Relaxed surfaces of TiMnFe4 (F-43m)

Miller indices refer to the conventional cell with roughly a = 6.8 Å. A slab's termination, or an adsorbate's site, needn't be the most stable one. Unless it was free, the lattice is the bulk crystal's, which may come from another functional.

A (110) slab (20 Fe, 5 Mn and 5 Ti atoms, net moment 62.1 μB), relaxed in r2SCAN with the first 12 atoms held:
30
Lattice="4.7808 0 0 0 6.7611 0 0 0 25.463" pbc="T T F"
Fe 0 2.54 10.942
Fe 2.39 5.92 10.929
Ti 0 0 12.131
Mn 2.39 1.69 12.131
Fe 1.189 4.221 12.131
Fe 3.592 4.221 12.131
Fe 0 2.54 13.32
Fe 2.39 5.92 13.332
Fe 1.201 0.841 14.521
Fe 3.579 0.841 14.521
Ti 2.39 3.381 14.521
Mn 0 5.071 14.521
Fe 1.192 4.226 7.309
Fe 3.589 4.226 7.309
Mn 2.39 1.721 7.486
Ti 0 6.731 7.541
Fe 0 2.533 8.485
Fe 2.39 5.915 8.483
Fe 1.201 0.839 9.735
Fe 3.58 0.839 9.735
Ti 2.39 3.402 9.735
Mn 0 5.059 9.738
Fe 0 2.563 15.771
Fe 2.39 5.901 15.761
Mn 2.39 1.716 16.84
Ti 0 6.752 16.801
Fe 1.195 4.219 17.029
Fe 3.585 4.219 17.029
Fe 0 2.303 18.103
Fe 2.39 6.139 18.1

A (110) slab (40 Fe, 10 Mn and 10 Ti atoms, net moment 123.7 μB), relaxed in r2SCAN with the first 16 atoms held:
60
Lattice="4.7808 0 0 0 13.5222 0 0 0 26.6644" pbc="T T F"
Fe 0 2.54 12.131
Fe 2.39 5.92 12.143
Fe 0 9.301 12.131
Fe 2.39 12.681 12.143
Fe 1.201 0.841 13.332
Fe 3.579 0.841 13.332
Ti 2.39 3.381 13.332
Mn 0 5.071 13.332
Fe 1.201 7.602 13.332
Fe 3.579 7.602 13.332
Ti 2.39 10.142 13.332
Mn 0 11.832 13.332
Fe 0 2.54 14.534
Fe 2.39 5.92 14.521
Fe 0 9.301 14.534
Fe 2.39 12.681 14.521
Fe 0 2.824 7.379
Fe 2.39 5.659 7.384
Fe 1.183 0.836 8.45
Fe 3.597 0.836 8.45
Fe 1.205 7.598 8.473
Fe 3.576 7.598 8.473
Mn 0 5.123 8.641
Ti 2.39 3.365 8.683
Ti 2.39 10.17 8.717
Mn 0 11.842 8.69
Fe 0 2.52 9.713
Fe 2.39 5.934 9.712
Fe 0 9.275 9.683
Fe 2.39 12.695 9.678
Ti 0 0.006 10.936
Mn 2.39 1.67 10.927
Ti 0 6.774 10.942
Mn 2.39 8.459 10.929
Fe 1.189 10.984 10.936
Fe 3.592 10.984 10.936
Fe 1.19 4.22 10.954
Fe 3.59 4.22 10.954
Ti 0 0.002 15.72
Mn 2.39 1.692 15.729
Fe 1.19 4.226 15.718
Fe 3.591 4.226 15.718
Ti 0 6.778 15.734
Mn 2.39 8.439 15.738
Fe 1.193 10.975 15.717
Fe 3.588 10.975 15.717
Fe 0 2.531 16.943
Fe 2.39 5.915 16.97
Fe 0 9.292 16.988
Fe 2.39 12.694 16.964
Ti 2.39 3.402 17.994
Mn 0 5.072 18.019
Ti 2.39 10.133 17.968
Mn 0 11.849 18.037
Fe 1.193 0.85 18.176
Fe 3.588 0.85 18.176
Fe 1.196 7.584 18.153
Fe 3.585 7.584 18.153
Fe 0 2.685 19.282
Fe 2.39 12.513 19.275

A (111) slab (12 Fe, 3 Mn and 3 Ti atoms, net moment 37 μB), relaxed in r2SCAN with the first 6 atoms held:
18
Lattice="4.7808 0 0 -2.3904 4.1403 0 0 0 24.9492" pbc="T T F"
Mn 0 0 11.254
Fe 2.39 1.38 11.734
Ti 0 2.76 12.229
Fe 1.189 0.686 13.696
Fe 3.592 0.686 13.696
Fe 2.39 2.767 13.696
Mn 2.39 1.38 7.48
Fe 0 2.76 7.737
Ti 0 0 8.426
Fe 2.39 0.001 9.769
Fe 1.196 2.07 9.769
Fe 3.585 2.07 9.769
Mn 0 2.76 15.157
Fe 0 0 15.666
Ti 2.39 1.38 16.142
Fe 0 1.398 17.585
Fe -1.18 3.441 17.585
Fe 1.18 3.441 17.585

A (311) slab (24 Fe, 6 Mn and 6 Ti atoms, net moment 74.5 μB), relaxed in r2SCAN with the first 12 atoms held:
36
Lattice="4.7808 0 0 -2.3904 7.9281 0 0 0 26.1655" pbc="T T F"
Ti 2.39 0.721 11.427
Fe 1.189 3.241 11.686
Fe 3.592 3.241 11.686
Fe 2.39 7.204 11.675
Mn 0 5.766 11.937
Fe 0 1.449 12.7
Ti 2.39 5.045 13.466
Fe 0 3.6 13.714
Fe -1.189 7.566 13.724
Fe 1.189 7.566 13.724
Mn 2.39 2.162 13.975
Fe 0 5.773 14.738
Ti 0 0.019 7.514
Fe 0 6.367 7.526
Fe 1.159 2.595 7.575
Fe 3.622 2.595 7.575
Mn 2.39 5.088 8
Fe 2.39 0.733 8.518
Ti 0 4.333 9.437
Fe 2.39 2.881 9.595
Fe -1.192 6.854 9.619
Fe 1.192 6.854 9.619
Mn 0 1.451 9.896
Fe 2.39 5.056 10.676
Ti 0 1.431 15.501
Fe 1.201 3.966 15.791
Fe 3.58 3.966 15.791
Fe 0 7.925 15.78
Mn 2.39 6.484 16.021
Fe 2.39 2.152 16.782
Ti 0 5.8 17.479
Fe 1.158 0.351 17.839
Fe 3.623 0.351 17.839
Fe 2.39 4.329 17.858
Mn 0 2.883 17.972
Fe 2.39 6.421 18.827

A (100) slab (32 Fe, 8 Mn and 8 Ti atoms, net moment 98.1 μB), relaxed in r2SCAN:
48
Lattice="6.7611 0 0 0 6.7611 0 0 0 28.2222" pbc="T T F"
Mn 5.071 1.69 7.518
Fe 2.519 0.87 8.151
Fe 0.862 2.511 8.151
Fe 5.891 4.242 8.151
Fe 4.25 5.899 8.151
Ti 6.751 0.01 9.106
Ti 3.391 3.37 9.106
Fe 0.841 4.221 9.823
Fe 2.54 5.92 9.823
Fe 4.211 0.83 9.857
Fe 5.931 2.55 9.857
Mn 1.69 1.69 10.722
Mn 5.071 5.071 10.722
Fe 5.917 0.844 11.575
Fe 4.224 2.537 11.575
Fe 2.537 4.224 11.559
Fe 0.844 5.917 11.559
Ti 3.381 0.001 12.416
Ti 6.76 3.38 12.416
Fe 0.841 0.841 13.257
Fe 2.539 2.539 13.257
Fe 4.222 4.222 13.257
Fe 5.92 5.92 13.257
Mn 5.071 1.69 14.118
Mn 1.69 5.071 14.104
Fe 2.539 0.841 14.965
Fe 0.841 2.539 14.965
Fe 5.92 4.222 14.965
Fe 4.222 5.92 14.965
Ti 3.38 3.381 15.806
Ti 0.001 6.76 15.806
Fe 0.844 4.224 16.648
Fe 2.537 5.917 16.648
Fe 4.224 0.844 16.663
Fe 5.917 2.537 16.663
Mn 1.69 1.69 17.5
Mn 5.071 5.071 17.5
Fe 5.92 0.841 18.399
Fe 4.221 2.54 18.399
Fe 2.55 4.211 18.365
Fe 0.83 5.931 18.365
Ti 0.01 3.391 19.116
Ti 3.37 6.751 19.116
Fe 0.87 0.862 20.071
Fe 2.511 2.519 20.071
Fe 4.242 4.25 20.071
Fe 5.899 5.891 20.071
Mn 1.69 5.071 20.704

A (331) slab (28 Fe, 7 Mn and 7 Ti atoms, net moment 86.7 μB), relaxed in r2SCAN with the first 16 atoms held:
42
Lattice="4.7808 0 0 2.3904 10.4195 0 0 0 25.3588" pbc="T T F"
Ti 2.39 3.839 10.641
Fe 1.201 1.367 11.224
Fe 3.579 1.367 11.224
Fe 2.39 6.584 11.216
Mn 2.39 9.323 11.804
Fe 4.781 3.296 12.003
Ti 4.781 7.678 12.192
Fe 2.39 0.003 12.767
Fe 3.592 5.205 12.775
Fe 5.97 5.205 12.775
Mn 2.39 2.742 13.355
Fe 2.39 7.135 13.554
Ti 4.781 1.097 13.743
Fe 4.781 3.842 14.318
Fe 3.579 9.044 14.326
Fe 5.982 9.044 14.326
Fe 4.781 1.95 7.417
Ti 4.781 6.511 7.738
Fe 1.182 4.074 8.063
Fe 3.599 4.074 8.063
Fe 4.781 9.465 8.075
Mn 2.39 1.656 8.758
Fe 2.39 5.955 8.871
Ti 2.39 10.417 9.196
Fe 4.781 2.73 9.629
Fe 3.59 7.94 9.611
Fe 5.972 7.94 9.611
Mn 4.781 5.469 10.261
Fe 4.781 9.865 10.43
Mn 4.781 6.591 14.916
Fe 2.39 0.567 15.131
Ti 2.39 4.974 15.281
Fe 1.204 2.473 15.934
Fe 3.577 2.473 15.934
Fe 2.39 7.703 15.935
Mn 2.39 10.416 16.383
Fe 4.781 4.449 16.672
Ti 4.781 8.752 16.707
Fe 2.39 0.977 17.446
Fe 3.58 6.326 17.467
Fe 5.982 6.326 17.467
Mn 2.39 3.908 17.872

A (211) slab (32 Fe, 8 Mn and 8 Ti atoms, net moment 99.1 μB), relaxed in r2SCAN with the first 18 atoms held:
48
Lattice="4.7808 0 0 0 11.7105 0 0 0 25.0615" pbc="T T F"
Fe 1.189 10.244 10.811
Fe 3.592 10.244 10.811
Mn 0 0.976 11.497
Fe 2.39 2.437 11.49
Ti 0 3.904 11.497
Fe 0 8.303 11.497
Fe 1.201 6.341 12.191
Fe 3.579 6.341 12.191
Ti 2.39 0 12.878
Fe 2.39 4.399 12.878
Mn 2.39 8.783 12.878
Fe 0 10.244 12.87
Fe 1.189 2.437 13.571
Fe 3.592 2.437 13.571
Fe 0 0.496 14.258
Mn 0 4.879 14.258
Fe 2.39 6.341 14.25
Ti 0 7.807 14.258
Fe 0 2.342 7.314
Fe 2.39 8.383 7.403
Mn 2.39 1.027 7.486
Ti 2.39 3.873 7.5
Fe 1.234 6.389 8.014
Fe 3.547 6.389 8.014
Fe 0 4.397 8.694
Fe 2.39 10.284 8.7
Ti 0 0.023 8.821
Mn 0 8.764 8.758
Fe 1.193 2.448 9.422
Fe 3.588 2.448 9.422
Fe 2.39 0.499 10.121
Mn 2.39 4.89 10.106
Fe 0 6.338 10.075
Ti 2.39 7.82 10.102
Fe 1.206 10.239 14.972
Fe 3.575 10.239 14.972
Mn 2.39 0.957 15.586
Ti 2.39 3.877 15.647
Fe 0 2.454 15.652
Fe 2.39 8.3 15.683
Fe 1.158 6.327 16.348
Fe 3.623 6.327 16.348
Ti 0 0.009 16.815
Mn 0 8.822 16.94
Fe 0 4.335 17.115
Fe 2.39 10.363 17.087
Fe 1.176 2.212 17.67
Fe 3.605 2.212 17.67

A (210) slab (28 Fe, 7 Mn and 7 Ti atoms, net moment 88 μB), relaxed in r2SCAN with the first 15 atoms held:
42
Lattice="6.7611 0 0 -3.3805 7.5591 0 0 0 24.9107" pbc="T T F"
Fe 0.841 3.4 10.746
Fe 2.54 7.175 10.754
Ti 0 6.047 11.13
Fe 4.221 1.136 11.513
Fe 2.54 4.919 11.506
Mn -1.69 3.78 11.885
Fe 2.54 2.64 12.265
Fe -2.54 6.423 12.258
Ti 0 1.512 12.641
Fe 2.54 0.384 13.017
Fe 0.841 4.159 13.025
Mn 1.69 6.803 13.397
Fe 4.221 1.888 13.769
Fe -0.841 5.663 13.777
Ti 3.381 4.535 14.153
Mn 5.12 2.273 7.533
Fe 2.489 1.149 7.693
Fe 4.055 4.837 7.73
Ti 0.029 0.01 8.279
Fe 0.902 2.681 8.427
Fe -0.853 6.416 8.352
Mn 1.685 5.295 8.962
Fe 4.215 0.359 9.163
Fe -0.855 4.162 9.206
Ti 3.374 3 9.651
Fe -0.828 1.897 9.982
Fe 4.217 5.664 9.96
Mn 1.707 0.753 10.368
Fe -0.842 3.393 14.533
Fe -2.552 7.183 14.57
Mn 1.697 2.269 14.906
Fe 0.839 4.92 15.318
Fe 5.926 1.127 15.353
Ti 3.358 0.008 15.615
Fe 4.195 2.664 16.079
Fe 2.521 6.416 16.084
Mn -1.701 5.278 16.342
Fe 0.926 0.331 16.867
Fe 2.511 4.143 16.87
Ti 0.048 3.028 17.003
Fe 2.537 1.853 17.55
Fe 0.676 5.729 17.532
